Relaxed structures from a DFT study of the reaction Si-O + HBr → Si-Br + H-O of one molecule with one Si-O bond in porous organosilicate glass (SiCOH) with two methyl groups to three Si (modelled as Si27C18O45H54)

They can include metastable forms, forms that only their symmetry keeps from distorting, and reference structures, such as a clean host or a free molecule. Many lattices were held, and may come from another functional. Learned potentials proposed many of the starting structures, and made any amorphous part.

A cell of the film after the gas was taken out (18 C, 54 H, 45 O and 27 Si atoms), relaxed in r2SCAN+rVV10:
144
Lattice="12.8993 0.5674 -0.1927 0.5635 13.8189 0.6323 -0.2116 0.6282 13.1266" pbc="T T T"
H 8.197 2.69 0.014
O 0.866 2.896 0.446
H 3.896 0.413 0.61
O 10.189 6.667 0.574
C 7.649 2.084 0.741
O 1.112 12.288 0.791
Si 8.197 14.147 0.839
H 6.642 2.497 0.851
O 7.038 10.673 1.02
O 9.668 13.478 1.052
O 1.983 6.088 1.243
O 0.839 0.601 1.713
H 8.163 2.182 1.703
O 11.031 11.318 1.669
O 7.115 13.263 1.679
Si 0.542 2.175 1.847
H 4.351 11.806 1.867
O 12.428 6.642 1.977
O 11.891 3.028 2.059
Si 10.803 6.598 2.081
Si 10.678 12.839 2.135
Si 6.771 11.752 2.202
Si 0.756 12.928 2.243
O 12.041 13.693 2.183
H 0.971 8.817 2.314
Si 1.075 6.4 2.556
O 10.401 5.145 2.719
C 5.016 11.669 2.727
H 10.512 8.928 2.803
O 1.492 2.792 3.013
H 9.044 7.985 3.086
C 10.137 7.952 3.126
C 1.271 8.135 3.116
H 4.794 10.694 3.173
Si 11.214 3.872 3.278
H 2.307 8.354 3.39
O 7.784 11.39 3.429
H 2.433 11.56 3.404
H 4.793 12.443 3.468
H 0.804 10.906 3.601
C 1.389 11.832 3.571
O 10.007 12.827 3.603
H 7.274 2.794 3.68
O 1.544 5.365 3.728
H 0.641 8.337 3.988
H 5.67 2.157 4.079
O 10.201 2.928 4.097
Si 1.152 3.871 4.19
H 10.431 7.801 4.171
O 12.437 4.352 4.254
C 6.649 2.418 4.494
Si 8.741 12.219 4.451
H 12.612 1.139 4.602
H 1.31 12.311 4.551
H 11.904 13.772 4.867
O 7.866 13.46 5.034
H 2.432 0.522 5.059
H 6.501 3.238 5.204
Si 7.42 0.97 5.33
Si 10.414 1.911 5.366
H 9.934 10.29 5.375
O 1.956 3.508 5.528
C 12.27 14.475 5.619
O 8.992 1.21 5.659
H 3.94 1.031 5.843
C 9.374 11.134 5.788
C 2.875 0.838 6.01
H 8.555 10.738 6.396
H 10.042 11.698 6.448
H 12.558 13.92 6.517
O 6.68 0.68 6.747
Si 2.028 2.332 6.665
O 10.807 2.797 6.666
H 12.269 5.479 6.75
O 0.509 1.957 7.101
H 3.359 13.826 7.35
Si 12.085 3.192 7.585
C 12.255 5.016 7.742
O 2.792 2.978 7.941
H 8.06 3.29 7.898
Si 6.621 1.312 8.242
H 11.427 5.453 8.31
O 5.22 2.113 8.396
H 0.287 4.703 8.452
H 11.897 12.389 8.467
H 8.984 1.947 8.569
C 8.016 2.455 8.605
O 11.841 2.474 9.027
Si 3.851 2.605 9.112
H 10.275 12.353 9.193
C 11.304 12.698 9.334
H 11.3 13.794 9.364
H 4.488 4.929 9.527
H 7.886 2.867 9.613
O 7.204 13.872 9.906
O 3.243 1.373 9.989
C 4.158 4.091 10.15
H 9.528 5.828 10.24
Si 12.068 2.652 10.618
H 3.249 4.4 10.678
O 12.272 10.394 10.747
H 4.939 3.902 10.895
H 8.472 7.068 10.93
Si 12.023 12.011 10.873
O -0.015 3.487 11.032
H 3.623 7.352 11.137
H 7.402 9.11 11.14
H 9.799 3.423 11.169
C 9.149 6.247 11.178
O 0.109 0.901 11.378
H 9.954 1.667 11.353
O 0.55 12.138 11.421
Si 6.957 13.504 11.449
C 10.462 2.625 11.515
O 11.308 8.059 11.52
H 8.564 5.473 11.686
O 7.636 12.073 11.743
O 5.381 13.407 11.79
Si 12.298 9.274 11.919
H 5.847 9.5 11.882
O 1.238 5.573 12.03
Si 4.037 14.306 11.968
C 6.91 9.344 12.089
O 11.01 12.231 12.149
O 2.824 13.236 12.128
Si 10.527 6.823 12.245
C 3.562 7.209 12.22
Si 0.143 4.428 12.334
O 0.897 8.176 12.348
Si 1.23 13.254 12.366
O 7.626 14.665 12.379
O 11.604 5.63 12.507
H 4.208 6.368 12.489
H 10.604 2.743 12.596
H 4.448 2.265 12.716
H 3.953 8.107 12.706
C 3.583 1.598 12.8
Si 1.838 6.909 12.757
H 7.013 8.482 12.754
Si 7.647 10.853 12.82
H 2.686 2.223 12.869
O 9.201 10.581 13.215
O 11.76 9.987 13.292
Si 10.678 11.201 13.366

A cell of the film with the gas or its products, at a minimum along the reaction's path (1 Br, 18 C, 55 H, 45 O and 27 Si atoms), relaxed in r2SCAN+rVV10:
146
Lattice="13.1147 -0.3886 -0.0922 -0.3884 13.3201 0.3641 -0.1153 0.3827 12.5071" pbc="T T T"
O 10.035 -0.108 -0.057
O 2.899 1.176 0.017
Si 8.496 0.064 0.43
Si 10.824 12.101 0.4
C 11.535 3.436 0.547
C 10.142 10.394 0.549
H 10.951 9.656 0.584
H 11.166 4.448 0.74
Si 2.081 11.04 0.682
O 8.275 1.595 0.929
O 1.162 4.547 0.951
Si 2.388 5.576 1.176
H 6.786 4.254 1.404
O 1.774 9.661 1.433
Si 2.992 0.517 1.48
H 11.542 2.89 1.497
H 9.576 10.31 1.482
H 8.517 4.611 1.554
O 1.765 7.007 1.636
O 2.407 12.225 1.737
O 11.765 12.394 1.708
H 3.937 3.903 2.047
C 7.665 4.13 2.044
H 6.388 9.687 2.046
O 7.883 12.369 2.047
O 4.455 0.852 2.066
Si 8.011 2.352 2.343
O 1.872 1.169 2.448
C 3.535 4.852 2.419
H 4.437 8.283 2.41
Si 1.992 8.399 2.424
H 4.379 5.509 2.649
H 7.913 9.399 2.902
H 7.475 4.653 2.987
C 6.928 9.871 2.981
O 6.74 1.649 3.089
Si 5.534 0.597 3.241
C 3.673 8.47 3.171
O 12.571 10.37 3.197
Si 11.88 11.835 3.219
O 9.315 2.152 3.291
H 2.995 4.635 3.347
Si 7.116 11.67 3.295
O 5.666 12.389 3.477
O 0.822 8.507 3.552
H 3.862 9.462 3.596
H 6.384 9.38 3.792
Si 1.156 1.069 3.894
O 10.419 11.683 3.882
H 3.798 7.724 3.962
H 11.254 6.183 4.065
O -0.356 13.23 4.215
O 0.448 2.467 4.287
Si 0.21 9.783 4.335
O 4.864 0.841 4.689
O 7.952 11.92 4.667
Si 9.772 1.944 4.84
H 9.852 6.949 4.841
O 2.241 0.712 5.031
C 10.788 6.415 5.029
O 1.407 10.626 5.018
O 10.133 0.381 5.102
O 11.147 2.779 5.066
Si 9.492 12.134 5.145
O 12.287 8.845 5.351
Si 12.7 2.58 5.497
H 10.554 5.465 5.519
Si 3.679 0.308 5.663
H 7.49 2.002 5.71
H 2.943 5.825 5.738
H 8.282 3.573 5.932
C 8.433 2.489 5.978
O 0.129 4.443 5.993
Si 11.92 7.424 6.062
H 3.748 8.901 6.079
O 3.381 12.001 6.083
O 0.219 7.038 6.447
Si 2.277 10.846 6.369
H 9.716 10.077 6.485
H 12.668 0.377 6.608
C 9.867 11.147 6.648
C 2.632 5.563 6.755
C 12.896 1.406 6.907
Si 0.8 5.591 6.901
C 3.097 9.277 6.873
H 8.677 2.233 7.012
H 3.02 4.563 6.978
H 10.911 11.291 6.95
H 2.339 8.515 7.085
C 3.867 1.048 7.333
H 3.811 2.14 7.285
H 0.809 1.803 7.38
H 3.1 6.267 7.448
O 11.225 7.773 7.493
O 1.276 11.403 7.538
H 9.229 11.465 7.48
H 12.227 1.667 7.734
H 4.834 0.782 7.771
H 3.702 9.421 7.772
H 3.077 0.695 8.004
O 0.342 5.328 8.463
H 11.64 4.152 8.571
O 0.042 9.476 8.805
Br 10.286 3.834 8.938
Si 11.811 8.203 8.949
H 4.704 7.262 9.043
Si 0.869 10.839 8.996
H 5.262 9.845 9.311
H 2.064 3.479 9.372
H 10.261 10.035 9.43
H 4.595 5.602 9.641
H 3.576 2.654 9.813
O 12.288 6.873 9.752
O 2.226 10.572 9.826
H 5.168 11.538 9.819
O -0.059 11.917 9.764
Si 0.349 6.163 9.872
C 4.625 6.651 9.95
C 10.547 9.1 9.92
O 1.792 6.873 10.04
H 9.651 8.486 10.056
C 2.691 3.16 10.211
C 5.062 10.504 10.161
O 1.237 0.744 10.548
H 5.537 6.804 10.535
H 7.345 0.8 10.749
H 3.024 4.051 10.754
Si 3.137 7.112 10.931
H 10.945 9.343 10.908
Si 3.398 10.221 10.89
H 5.835 10.318 10.913
O 0.04 5.136 11.05
Si -0.016 12.725 11.164
Si 1.769 2.055 11.351
O 3.217 8.677 11.367
H 7.023 12.399 11.514
O 11.6 12.667 11.557
C 6.832 13.395 11.924
O 0.487 2.767 12.039
H 9.359 10.52 12.228
O 3.231 11.193 12.191
O 3.063 6.198 12.271
O 0.667 11.804 12.307
H 5.789 13.431 12.258
H 10.719 3.316 12.381
Si -0.016 4.264 12.424

A cell of the film with the gas or its products, at a minimum along the reaction's path (1 Br, 18 C, 55 H, 45 O and 27 Si atoms), relaxed in r2SCAN+rVV10:
146
Lattice="13.1147 -0.3886 -0.0922 -0.3884 13.3201 0.3641 -0.1153 0.3827 12.5071" pbc="T T T"
O 9.904 -0.199 -0.019
O 3.082 1.032 0.157
H 11.336 9.792 0.349
C 10.427 10.404 0.363
Si 10.847 12.198 0.422
Si 8.392 -0.163 0.576
O 0.819 5.04 0.64
Si 2.039 11.055 0.676
H 11.444 2.886 1.041
O 8.058 1.349 1.069
Si 2.255 5.638 1.104
H 9.84 10.118 1.243
O 1.676 9.61 1.272
H 6.354 3.846 1.53
H 8.034 4.411 1.524
Si 3.092 0.374 1.624
H 3.444 3.57 1.673
O 1.938 7.037 1.846
O 11.662 12.534 1.798
O 2.422 12.097 1.857
C 7.285 3.865 2.105
C 3.143 4.474 2.215
H 4.51 8.679 2.184
O 7.952 12.149 2.221
O 4.55 0.601 2.264
Si 2.091 8.531 2.415
H 6.778 9.35 2.383
Si 7.862 2.159 2.463
O 1.983 1.09 2.554
H 4.046 4.931 2.634
H 2.493 4.162 3.039
H 7.103 4.419 3.031
C 3.805 8.838 3.006
O 12.707 10.527 3.138
O 9.268 2.163 3.276
C 7.216 9.658 3.336
Si 11.892 11.924 3.272
O 6.781 1.366 3.399
H 8.248 9.29 3.369
H 3.936 9.865 3.367
Si 5.572 0.304 3.479
Si 7.24 11.485 3.524
O 0.993 8.685 3.606
O 5.737 12.107 3.684
H 4.078 8.153 3.817
Si 1.206 1.096 3.972
O 10.495 11.62 4.017
H 11.195 6.262 4.111
H 6.658 9.174 4.143
O 0.599 2.56 4.289
Si 0.282 9.944 4.323
O -0.392 13.351 4.279
Si 9.848 1.991 4.788
O 4.842 0.493 4.9
O 11.225 2.845 4.86
H 9.829 7.094 4.885
O 8.056 11.892 4.872
H 2.752 6.187 4.993
O 10.234 0.44 5.076
C 10.763 6.554 5.073
O 1.403 10.81 5.112
O 2.217 0.701 5.162
O 12.276 8.984 5.241
Si 9.609 12.168 5.275
Si 12.754 2.763 5.392
H 10.527 5.636 5.622
O 0.1 4.682 5.754
Si 3.593 0.295 5.916
H 7.656 2.052 5.863
C 8.613 2.557 6.029
H 8.446 3.638 5.977
H 3.056 4.737 5.955
C 2.69 5.769 6.004
Si 11.935 7.598 6.022
O 0.237 7.223 6.399
H 3.933 9.235 6.369
H 2.372 8.403 6.503
Si 0.945 5.771 6.591
Si 2.071 10.809 6.594
H 3.36 6.336 6.655
O 3.112 12.046 6.697
H 12.63 0.708 6.757
H 9.869 10.237 6.774
C 10.059 11.313 6.837
C 12.899 1.756 6.93
C 2.97 9.231 6.89
H 8.955 2.32 7.041
H 11.126 11.444 7.052
H 3.848 2.383 7.201
C 3.835 1.311 7.425
H 0.804 2.167 7.421
O 11.288 8.027 7.454
O 0.835 11.025 7.641
H 12.233 2.153 7.705
H 9.49 11.72 7.679
H 4.784 1.059 7.91
H 3.147 9.048 7.953
H 3.029 1.122 8.142
O 0.89 5.41 8.185
Br 9.862 4.407 8.891
H 4.662 7.286 9.009
Si 11.64 8.035 9.036
H 4.928 10.194 8.989
H 10.926 5.317 9.248
Si 0.596 10.812 9.222
O 12.282 6.57 9.412
O 12.751 9.158 9.384
H 4.419 5.613 9.526
H 2.568 3.543 9.586
Si 0.526 6.066 9.616
H 4.916 11.798 9.73
H 9.369 7.512 9.769
H 9.662 9.258 9.765
O -0.103 12.135 9.843
C 4.552 6.638 9.885
O 2.028 10.56 9.911
C 4.868 10.726 9.943
C 10.105 8.286 10.005
H 3.979 2.579 10.069
O 1.73 7.017 10.114
C 3.12 3.143 10.443
H 5.49 6.678 10.448
H 5.748 10.458 10.535
O 1.355 0.911 10.625
O 0.207 4.862 10.627
Si 3.326 10.309 10.848
Si 3.136 7.188 10.926
H 7.089 0.407 10.95
H 3.499 3.983 11.035
H 10.304 8.257 11.08
Si 0.01 12.951 11.236
O 3.318 8.754 11.32
Si 2.049 2.098 11.503
O 11.662 13.012 11.658
H 6.943 12.035 11.77
H 10.943 2.888 11.863
H 9.723 10.55 11.979
O 0.886 2.94 12.25
Si 0.032 4.32 12.161
O 3.185 11.263 12.167
C 6.686 13.026 12.156
O 3.063 6.312 12.291
H 10.807 4.556 12.446
O 0.639 11.98 12.371
C 11.398 3.637 12.518
H 5.664 12.983 12.546

A cell of the film with the gas or its products, at a minimum along the reaction's path (1 Br, 18 C, 55 H, 45 O and 27 Si atoms), relaxed in r2SCAN+rVV10:
146
Lattice="13.1147 -0.3886 -0.0922 -0.3884 13.3201 0.3641 -0.1153 0.3827 12.5071" pbc="T T T"
O 9.966 -0.218 0.006
O 2.735 1.167 0.046
Si 10.71 11.945 0.429
Si 8.426 0.013 0.461
Si 0.36 4.1 0.554
H 10.739 9.489 0.581
C 9.967 10.265 0.6
Si 2.001 11.05 0.641
H 11.172 3.139 0.98
O 8.285 1.517 1.062
Si 2.771 5.769 1.157
O 1.725 4.535 1.339
O 1.467 9.73 1.385
Si 2.877 0.492 1.495
H 7.127 4.281 1.484
C 12.056 3.402 1.573
O 2.009 7.131 1.608
H 9.454 10.2 1.564
H 4.715 4.45 1.748
O 2.399 12.193 1.717
O 11.708 12.197 1.705
H 5.097 6.177 1.798
H 8.81 4.46 2.004
O 7.716 12.24 1.985
O 4.314 0.881 2.112
C 4.338 5.431 2.056
H 11.821 4.29 2.169
H 6.508 9.483 2.157
H 12.257 2.581 2.264
C 7.838 4.035 2.276
H 4.296 9.018 2.256
Si 1.932 8.54 2.392
O 1.712 1.061 2.461
Si 7.992 2.219 2.498
O 6.624 1.588 3.123
H 4.221 5.417 3.139
C 3.585 8.956 3.087
C 6.897 9.797 3.129
H 7.501 4.522 3.197
H 7.911 9.393 3.228
Si 11.733 11.71 3.248
Si 5.41 0.541 3.251
O 12.307 10.199 3.328
Si 6.972 11.626 3.287
O 5.507 12.327 3.404
O 9.215 1.863 3.502
O 0.746 8.433 3.51
H 3.592 9.927 3.592
H 3.957 8.192 3.777
O 10.233 11.719 3.841
Si 1.045 0.917 3.927
H 1.589 5.695 3.883
H 6.279 9.348 3.912
O 12.647 12.69 4.142
O 0.354 2.307 4.368
Si 0.078 9.634 4.375
H 11.009 5.923 4.491
O 7.782 12.016 4.646
O 4.775 0.711 4.725
H 2.757 4.643 4.692
C 2.192 5.577 4.787
H 2.901 6.406 4.853
O 2.153 0.535 5.024
Si 9.704 1.753 5.048
O 1.279 10.526 4.996
O 11.079 2.593 5.206
Si 9.326 12.035 5.157
O 10.046 0.192 5.375
H 9.75 6.767 5.414
O 12.258 8.621 5.437
C 10.697 6.223 5.496
Si 12.647 2.431 5.602
Si 3.585 0.163 5.684
H 8.219 3.455 6.017
H 7.473 1.849 6.064
O 0.041 4.304 6.057
H 10.526 5.308 6.071
H 3.54 8.746 6.121
H 9.438 9.773 6.123
O 3.282 11.853 6.101
C 8.415 2.392 6.196
Si 1.123 5.491 6.273
Si 11.986 7.258 6.297
Si 2.129 10.736 6.361
O 0.291 6.872 6.527
C 9.629 10.792 6.473
H 12.726 0.221 6.699
H 10.674 10.836 6.801
C 2.918 9.169 6.917
C 12.884 1.26 7.007
H 8.731 2.283 7.239
H 2.17 8.42 7.198
H 3.637 2.003 7.301
H 8.989 10.984 7.34
C 3.741 0.914 7.351
H 0.781 1.725 7.511
O 1.082 11.325 7.474
O 2.086 5.238 7.562
H 4.715 0.687 7.795
H 12.184 1.473 7.822
O 11.484 7.721 7.771
H 3.563 9.36 7.778
H 2.964 0.531 8.022
H 1.806 5.618 8.41
H 4.081 7.184 8.569
Si 0.858 11.001 9.037
Br 12.177 4.275 9.171
Si 11.837 8.369 9.212
O 0.127 9.573 9.197
H 10.332 10.298 9.156
H 4.257 5.613 9.342
H 2.173 3.504 9.379
H 5.209 9.683 9.361
C 4.207 6.688 9.535
O 2.313 10.947 9.744
O -0.05 12.171 9.688
C 10.481 9.439 9.813
H 3.523 2.477 9.884
H 9.541 8.885 9.885
O 1.41 6.579 10.04
H 5.163 7.003 9.966
H 5.308 11.323 10.017
C 2.723 3.131 10.247
O 12.083 7.171 10.299
C 5.035 10.29 10.254
Si -0.109 6.256 10.549
O 0.843 1.036 10.671
Si 2.84 7.09 10.694
H 7.378 0.908 10.757
H 3.191 3.979 10.757
H 10.731 9.822 10.804
Si 3.287 10.215 10.82
O 2.77 8.683 11.009
H 5.712 9.936 11.039
Si -0.135 12.865 11.15
Si 1.654 2.226 11.427
C 7.164 0.182 11.546
H 6.877 12.498 11.485
O 11.451 12.484 11.561
H 6.123 0.312 11.86
O -0.121 5.744 12.066
O 3.043 6.291 12.085
O 0.562 3.18 12.15
O 3.17 11.016 12.238
O 0.716 11.972 12.189
H 9.12 10.431 12.323

A cell of the film after the reaction (1 Br, 18 C, 55 H, 45 O and 27 Si atoms), relaxed in r2SCAN+rVV10:
146
Lattice="13.1147 -0.3886 -0.0922 -0.3884 13.3201 0.3641 -0.1153 0.3827 12.5071" pbc="T T T"
O 9.938 -0.148 0.016
O 2.829 1.209 0.081
H 10.822 9.597 0.363
Si 10.72 12.051 0.416
Si 8.403 0.007 0.519
Si 0.412 4.111 0.536
C 10.027 10.344 0.463
Si 1.997 11.073 0.613
H 11.228 3.123 0.941
O 8.195 1.515 1.092
Si 2.81 5.8 1.124
O 1.766 4.567 1.328
O 1.485 9.745 1.354
H 9.528 10.179 1.422
Si 2.912 0.493 1.516
C 12.102 3.397 1.543
H 7.11 4.292 1.574
O 2.056 7.163 1.576
H 4.759 4.486 1.707
H 5.143 6.214 1.74
O 2.42 12.2 1.694
O 11.666 12.26 1.736
C 4.385 5.47 2.011
H 11.851 4.285 2.133
H 8.804 4.439 2.065
O 7.8 12.249 2.082
O 4.327 0.841 2.198
H 12.305 2.581 2.239
H 6.534 9.499 2.16
C 7.832 4.025 2.35
H 4.312 9.083 2.289
Si 1.951 8.563 2.369
O 1.715 1.048 2.451
Si 7.966 2.204 2.546
H 4.277 5.465 3.096
C 3.583 8.996 3.101
C 6.943 9.778 3.135
O 6.618 1.58 3.219
H 7.959 9.369 3.2
Si 5.429 0.502 3.33
H 7.518 4.504 3.282
O 12.318 10.208 3.269
Si 11.731 11.717 3.257
Si 7.027 11.601 3.352
O 9.22 1.819 3.501
O 0.746 8.435 3.464
O 5.56 12.304 3.454
H 3.562 9.958 3.623
H 1.615 5.681 3.831
H 3.952 8.229 3.788
Si 1.054 0.913 3.92
H 6.339 9.303 3.912
O 10.256 11.685 3.905
O 12.662 12.68 4.154
O 0.366 2.306 4.348
Si 0.052 9.62 4.329
H 10.962 5.824 4.518
H 2.771 4.62 4.643
C 2.215 5.559 4.736
O 7.814 11.949 4.735
O 4.797 0.63 4.809
H 2.932 6.382 4.799
O 2.167 0.547 5.018
Si 9.719 1.745 5.046
O 1.23 10.502 5.004
O 11.091 2.596 5.17
Si 9.365 12.016 5.228
O 12.194 8.584 5.347
O 10.067 0.193 5.404
H 9.727 6.701 5.444
C 10.679 6.164 5.519
Si 12.656 2.436 5.578
Si 3.559 0.133 5.734
H 8.242 3.464 5.995
O 0.056 4.309 6.027
H 7.498 1.859 6.082
H 10.53 5.273 6.136
H 3.361 8.666 6.148
C 8.441 2.406 6.194
Si 1.141 5.496 6.22
Si 11.982 7.235 6.246
O 3.198 11.823 6.174
H 9.527 9.787 6.265
O 0.305 6.879 6.443
Si 2.035 10.711 6.396
C 9.71 10.819 6.578
H 12.762 0.23 6.683
H 10.76 10.889 6.887
C 12.883 1.274 6.991
C 2.813 9.144 6.967
H 8.768 2.319 7.235
H 3.611 1.988 7.332
H 2.069 8.429 7.332
C 3.686 0.898 7.398
H 0.766 1.769 7.523
O 2.103 5.265 7.515
H 9.086 11.033 7.451
O 0.945 11.29 7.474
O 11.527 7.718 7.726
H 12.155 1.467 7.785
H 3.525 9.352 7.769
H 4.644 0.652 7.868
H 2.885 0.542 8.055
H 1.812 5.642 8.361
H 4.09 7.209 8.532
H 9.396 8.965 9.14
Si 0.757 11.027 9.055
Br 12.251 4.225 9.156
Si 11.756 8.332 9.204
H 4.276 5.642 9.31
O -0.018 9.639 9.299
H 5.155 9.76 9.265
H 2.31 3.568 9.418
C 4.219 6.717 9.499
H 10.388 10.322 9.7
O 2.235 10.95 9.712
O -0.088 12.247 9.696
C 10.256 9.238 9.759
H 3.651 2.524 9.913
H 5.174 7.039 9.929
H 5.24 11.397 9.931
O 1.418 6.61 10.006
C 4.987 10.358 10.165
C 2.855 3.178 10.283
O 12.053 7.118 10.26
Si -0.089 6.243 10.52
O 0.992 1.067 10.655
Si 2.852 7.115 10.659
H 7.233 0.813 10.85
H 3.325 4.016 10.809
H 10.027 8.979 10.794
Si 3.253 10.248 10.766
H 5.684 10.009 10.934
O 2.778 8.706 10.976
Si -0.107 12.951 11.156
Si 1.77 2.261 11.438
H 6.867 12.403 11.592
O 11.492 12.697 11.584
O -0.081 5.747 12.042
O 3.061 6.311 12.047
C 6.716 13.4 12.016
O 0.645 3.196 12.137
H 9.177 10.562 12.175
O 3.149 11.057 12.181
O 0.684 12.001 12.196
H 5.681 13.462 12.371

A cell of the film after the gas was taken out (18 C, 54 H, 45 O and 27 Si atoms), relaxed in r2SCAN+rVV10:
144
Lattice="13.1147 -0.3886 -0.0922 -0.3884 13.3201 0.3641 -0.1153 0.3827 12.5071" pbc="T T T"
O 9.932 -0.218 -0.059
O 3.013 1.051 0.054
C 11.397 3.173 0.207
H 10.847 4.119 0.21
Si 10.829 12.12 0.422
Si 8.426 -0.093 0.537
H 11.185 9.694 0.542
C 10.312 10.354 0.538
O 0.788 4.823 0.722
Si 2.073 11.018 0.686
O 8.177 1.45 0.987
H 11.391 2.776 1.228
Si 2.156 5.568 1.157
H 6.572 4.042 1.418
H 8.283 4.507 1.432
O 1.705 9.621 1.372
Si 3.105 0.413 1.527
H 9.764 10.191 1.473
O 1.707 7.004 1.758
O 2.474 12.128 1.796
O 11.699 12.503 1.752
H 3.452 3.639 1.937
C 7.496 4.007 2.004
O 4.577 0.706 2.111
H 4.427 8.337 2.248
O 7.942 12.26 2.209
Si 7.963 2.27 2.373
C 3.103 4.577 2.382
Si 1.995 8.434 2.435
H 6.586 9.525 2.364
O 2.014 1.103 2.496
H 3.981 5.123 2.745
H 7.335 4.573 2.927
C 3.723 8.547 3.061
O 6.794 1.54 3.248
O 9.33 2.193 3.246
H 2.469 4.321 3.238
O 12.649 10.501 3.176
H 8.096 9.353 3.273
C 7.091 9.787 3.298
Si 11.894 11.935 3.25
Si 5.583 0.488 3.36
H 3.938 9.553 3.439
Si 7.21 11.608 3.507
O 0.895 8.627 3.62
O 5.733 12.281 3.666
Si 1.235 1.108 3.909
H 11.391 6.432 3.934
H 3.917 7.829 3.864
O 10.474 11.724 3.984
H 6.543 9.323 4.123
O 0.625 2.572 4.21
O -0.36 13.36 4.227
Si 0.275 9.933 4.342
H 9.945 7.111 4.711
O 4.842 0.772 4.762
Si 9.888 2.065 4.768
O 11.284 2.888 4.834
C 10.892 6.593 4.895
O 8.046 11.974 4.854
O 1.466 10.789 5.025
O 10.216 0.512 5.116
O 2.228 0.719 5.116
Si 12.822 2.78 5.338
H 10.673 5.609 5.319
Si 9.6 12.241 5.261
H 2.951 6.124 5.408
O 12.335 9.027 5.359
O 0.209 4.686 5.7
Si 3.657 0.354 5.788
H 8.482 3.809 5.777
H 7.722 2.215 5.912
C 8.676 2.749 5.974
Si 11.964 7.579 6.012
H 3.74 9 6.071
C 2.724 5.751 6.412
O 0.259 7.208 6.437
O 3.324 12.065 6.381
H 3.115 4.73 6.482
Si 2.219 10.879 6.463
H 12.713 0.709 6.684
Si 0.907 5.741 6.705
H 9.89 10.268 6.696
C 10.068 11.343 6.793
C 12.98 1.756 6.864
C 3.049 9.29 6.868
H 9.051 2.663 6.999
H 2.301 8.5 6.977
H 11.135 11.48 7.003
H 3.262 6.367 7.138
H 0.892 2.163 7.339
H 3.808 2.317 7.263
C 3.854 1.231 7.388
O 11.205 7.887 7.419
O 1.084 11.272 7.572
H 12.329 2.144 7.656
H 9.505 11.715 7.654
H 3.613 9.367 7.8
H 4.816 0.986 7.85
H 3.059 0.934 8.08
O 0.581 5.314 8.247
Si 11.716 8.08 8.954
H 4.544 7.229 9.062
O -0.092 9.435 9.06
Si 0.756 10.798 9.08
H 5.172 9.76 9.277
H 2.267 3.51 9.486
O 12.185 6.634 9.531
H 4.42 5.555 9.614
Si 0.315 5.997 9.695
H 10.132 9.789 9.692
H 9.44 8.161 9.84
O 2.165 10.564 9.83
H 5.136 11.449 9.802
O -0.099 11.951 9.826
H 3.747 2.631 9.928
C 4.475 6.594 9.952
C 10.35 8.754 9.972
O 1.64 6.811 10.141
C 5.001 10.415 10.135
C 2.866 3.142 10.326
H 5.402 6.717 10.521
O 1.281 0.787 10.564
O -0.053 4.822 10.723
H 7.137 0.476 10.905
H 3.21 4.002 10.911
Si 3.337 10.178 10.88
H 5.775 10.196 10.877
Si 3.013 7.068 10.968
H 10.619 8.734 11.031
Si -0.011 12.795 11.203
Si 1.899 2.031 11.418
O 3.116 8.643 11.363
O 11.619 12.794 11.606
H 6.873 12.11 11.785
H 10.745 2.845 12.079
C 6.688 13.13 12.134
O 0.679 2.78 12.174
Si -0.114 4.198 12.23
H 9.544 10.448 12.216
O 3.204 11.162 12.177
O 2.977 6.202 12.344
O 0.662 11.886 12.362
H 5.666 13.173 12.526
